Relaxed surfaces of In2AgNaSe4 (R3m)

Miller indices refer to the conventional cell with roughly a = 4.0 Å, c = 41.6 Å. A slab's termination, or an adsorbate's site, needn't be the most stable one. Unless it was free, the lattice is the bulk crystal's, which may come from another functional.

A (10-17) slab (8 Ag, 16 In, 8 Na and 32 Se atoms), relaxed in r2SCAN+rVV10 with the first 20 atoms held:
64
Lattice="7.939 0 0 -1.9848 16.1987 0 0 0 26.7665" pbc="T T F"
Se 1.985 4.311 12.137
Se 5.954 4.311 12.137
In 0 6.144 12.412
In 3.97 6.144 12.412
Se 1.985 8.088 12.622
Se 5.954 8.088 12.622
Na 0 10.234 12.719
Na 3.97 10.234 12.719
Se 1.985 12.546 12.72
Se 5.954 12.546 12.72
In 0 14.423 12.969
In 3.97 14.423 12.969
Se 0 0.209 13.156
Se 3.97 0.209 13.156
Ag 1.985 2.125 13.383
Ag 5.954 2.125 13.383
Se 0 6.013 15.124
Se 3.97 6.013 15.124
In 1.985 7.846 15.398
In 5.954 7.846 15.398
Se -0.007 2.708 8.789
Se 3.886 2.734 8.79
In 5.94 4.441 9.516
In 1.945 4.462 9.521
Se 3.923 11.058 9.469
Ag 1.881 0.924 9.571
Se -0.022 6.368 9.55
Se 3.979 6.382 9.577
Na 1.956 8.709 9.644
Na 5.931 8.704 9.649
Se -0.06 10.995 9.577
In 1.951 12.701 10.081
In 5.903 12.753 10.084
Se 0.014 14.634 10.142
Se 4.005 14.741 10.226
Ag 7.15 0.933 10.554
Ag 4.178 1.666 11.08
Se 0.013 9.848 15.482
Se 3.98 9.842 15.469
Se 0.007 14.33 15.702
Se 3.936 14.3 15.714
Na 1.996 12.02 15.767
Na 5.964 12.009 15.787
Se 2.019 1.975 16.043
Se 5.955 1.959 16.048
In 5.927 16.183 15.967
In 3.974 0.032 16.065
Ag 3.836 3.958 16.671
Ag -0.087 4.602 17.214
Se 5.973 7.854 18.128
In 3.956 9.728 18.125
In 0.144 9.791 18.132
Se 1.991 7.848 18.179
Ag 5.212 5.54 18.529
In 1.994 1.797 18.705
In 6.052 1.789 18.732
Se 6.028 11.399 18.743
Se 2.074 11.574 18.72
Na 0.024 13.689 18.747
Na 4.029 13.695 18.734
Se 5.927 15.984 18.696
Se 1.933 16.069 18.801
Se 4.107 3.458 19.385
Se 0.089 3.45 19.454

A (11-20) slab (6 Ag, 12 In, 6 Na and 24 Se atoms), relaxed in r2SCAN+rVV10 with the first 16 atoms held:
48
Lattice="6.8754 0 0 2.2918 14.0733 0 0 0 24.7438" pbc="T T F"
Se 2.292 1.547 11.38
Ag 4.584 3.099 11.38
Se 4.584 5.615 11.38
In 6.875 7.072 11.38
Se 2.292 8.657 11.38
Na 4.584 10.473 11.38
Se 6.875 12.481 11.38
In 2.292 13.989 11.38
Se 5.729 1.547 13.364
Ag 1.146 3.099 13.364
Se 1.146 5.615 13.364
In 3.438 7.072 13.364
Se 5.729 8.657 13.364
Na 8.021 10.473 13.364
Se 3.438 12.481 13.364
In 5.729 13.989 13.364
Se 2.056 1.215 7.209
Se 4.893 5.725 7.168
Se 7.063 12.466 7.232
Se 2.22 8.459 7.272
Na 4.55 10.436 7.333
In 9.124 13.911 7.722
In 7.016 7.038 7.778
Ag 5.636 3.903 8.762
Ag 1.52 2.954 9.037
In 5.715 13.857 9.137
In 3.525 7.061 9.215
Na 8.053 10.467 9.222
Se 5.576 1.451 9.432
Se 5.705 8.733 9.387
Se 3.513 12.301 9.434
Se 1.304 5.444 9.527
Se 4.742 5.444 15.217
Se 2.138 1.451 15.312
Se 6.951 12.301 15.31
Se 2.268 8.733 15.357
In 6.962 7.061 15.529
Na 4.615 10.467 15.521
In 2.277 13.857 15.607
Ag 4.957 2.954 15.707
Ag 2.198 3.903 15.981
In 3.578 7.038 16.965
In 5.686 13.911 17.022
Na 7.988 10.436 17.41
Se 5.494 1.215 17.535
Se 5.658 8.459 17.471
Se 3.625 12.466 17.512
Se 1.455 5.725 17.575

A (10-17) slab (4 Ag, 8 In, 4 Na and 16 Se atoms), relaxed in r2SCAN+rVV10 with the first 16 atoms held:
32
Lattice="3.9695 0 0 -1.9848 16.1987 0 0 0 25.0258" pbc="T T F"
Se 0 2.609 10.397
In 1.985 4.442 10.671
Se 0 6.386 10.882
Na 1.985 8.531 10.978
Se 0 10.843 10.979
In 1.985 12.721 11.228
Se 0 14.706 11.415
Ag 0 0.423 11.642
Se 1.985 4.311 13.383
In 0 6.144 13.657
Se 1.985 8.088 13.868
Na 0 10.234 13.964
Se 1.985 12.546 13.966
In 0 14.423 14.214
Se 0 0.209 14.402
Ag 1.985 2.125 14.629
Se 1.985 0.981 7.041
In 0 2.59 7.771
Na 0 6.894 7.837
Se 1.985 9.365 7.799
Se 1.985 4.631 7.878
In 0 11.064 8.333
Se 1.985 13.095 8.497
Ag 0 15.204 8.674
Ag 0 3.44 16.399
Se 0 6.018 16.468
In 1.985 7.931 16.496
Na 1.985 11.879 16.971
Se 0 14.268 17.024
In 1.985 16.186 17.034
Se 0 9.65 17.077
Se 1.985 1.81 17.513

A (10-11) slab (6 Ag, 12 In, 6 Na and 24 Se atoms), relaxed in r2SCAN+rVV10 with the first 20 atoms held:
48
Lattice="7.939 0 0 -1.9848 14.1199 0 0 0 25.0991" pbc="T T F"
Na 0 10.624 10.836
Na 3.97 10.624 10.836
Se 0 5.783 11.231
Se 3.97 5.783 11.231
Ag 0 3.275 11.435
Ag 3.97 3.275 11.435
Se 1.985 12.719 11.815
Se 5.954 12.719 11.815
In 1.985 7.327 12.254
In 5.954 7.327 12.254
In 1.985 0.195 12.835
In 5.954 0.195 12.835
Se 0 9 13.268
Se 3.97 9 13.268
Se 0 1.914 13.845
Se 3.97 1.914 13.845
Na 1.985 10.903 14.263
Na 5.954 10.903 14.263
Se 1.985 6.062 14.657
Se 5.954 6.062 14.657
Se 5.954 5.697 7.543
Se 1.984 5.74 7.567
Na 1.989 10.638 7.557
Se 0.019 12.624 8.178
Se 3.953 12.626 8.192
In -0.027 6.94 8.858
In 3.996 6.939 8.857
Ag 1.98 3.912 9.32
Ag 5.955 3.89 9.306
In 1.98 13.847 9.401
In 5.959 13.792 9.397
Se 1.985 8.749 9.701
Se 5.952 8.695 9.775
Se 1.961 1.555 10.281
Se 5.96 1.553 10.295
Se 3.973 12.968 15.249
Se -0.001 12.913 15.308
Ag 1.999 3.599 15.368
Ag 5.937 3.62 15.397
In 3.966 7.757 15.633
In 0.003 7.742 15.65
In -0.027 0.623 16.179
In 3.994 0.614 16.179
Se 5.958 9.026 16.835
Se 1.979 9.016 16.854
Se 1.986 1.897 17.342
Se 5.949 1.941 17.37
Na 0.001 10.941 17.489

A (10-14) slab (8 Ag, 16 In, 8 Na and 32 Se atoms), relaxed in r2SCAN+rVV10 with the first 26 atoms held:
64
Lattice="7.939 0 0 0 14.8009 0 0 0 27.8948" pbc="T T F"
In 1.985 13.656 11.769
In 5.954 13.656 11.769
Se 1.985 4.984 12.183
Se 5.954 4.984 12.183
Se 0 0.761 12.353
Se 3.97 0.761 12.353
In 0 6.724 12.822
In 3.97 6.724 12.822
Ag 1.985 2.592 12.962
Ag 5.954 2.592 12.962
Se 1.985 8.586 13.42
Se 5.954 8.586 13.42
Na 0 10.668 13.947
Na 3.97 10.668 13.947
Se 1.985 12.932 14.415
Se 5.954 12.932 14.415
In 0 14.721 15.038
In 3.97 14.721 15.038
Se 0 6.049 15.452
Se 3.97 6.049 15.452
Se 1.985 1.826 15.622
Se 5.954 1.826 15.622
In 1.985 7.789 16.09
In 5.954 7.789 16.09
Ag 0 3.657 16.231
Ag 3.97 3.657 16.231
Na 0 9.057 7.504
Se 1.964 11.173 7.759
Se 5.975 11.173 7.759
Se 3.97 4.012 8.52
Se 0 4.024 8.553
In 3.97 12.611 8.72
In 0 12.651 8.71
Se 2.001 14.602 9.232
Se 5.938 14.602 9.232
In 2.003 5.427 9.593
In 5.936 5.427 9.593
Ag 0 1.819 9.84
Ag 3.97 1.803 9.805
Se 0 7.45 9.958
Se 3.97 7.397 10.093
Na 2.041 9.618 10.415
Na 5.898 9.618 10.415
Se 0 11.829 11.296
Se 3.97 11.818 11.295
Se 0 9.694 16.61
Se 3.97 9.694 16.613
Na 1.949 11.746 17.409
Na 5.99 11.746 17.409
Se 0 14.061 17.771
Se 3.97 14.043 17.93
In 1.968 1.136 18.172
In 5.971 1.136 18.172
Ag 1.995 4.6 18.192
Ag 5.944 4.6 18.192
Se 1.978 7.094 18.761
Se 5.961 7.094 18.761
Se 0 2.811 19.024
Se 3.97 2.816 19.003
In 0 8.985 19.17
In 3.97 8.974 19.187
Se 1.987 10.455 20.15
Se 5.952 10.455 20.15
Na 3.97 12.437 20.451
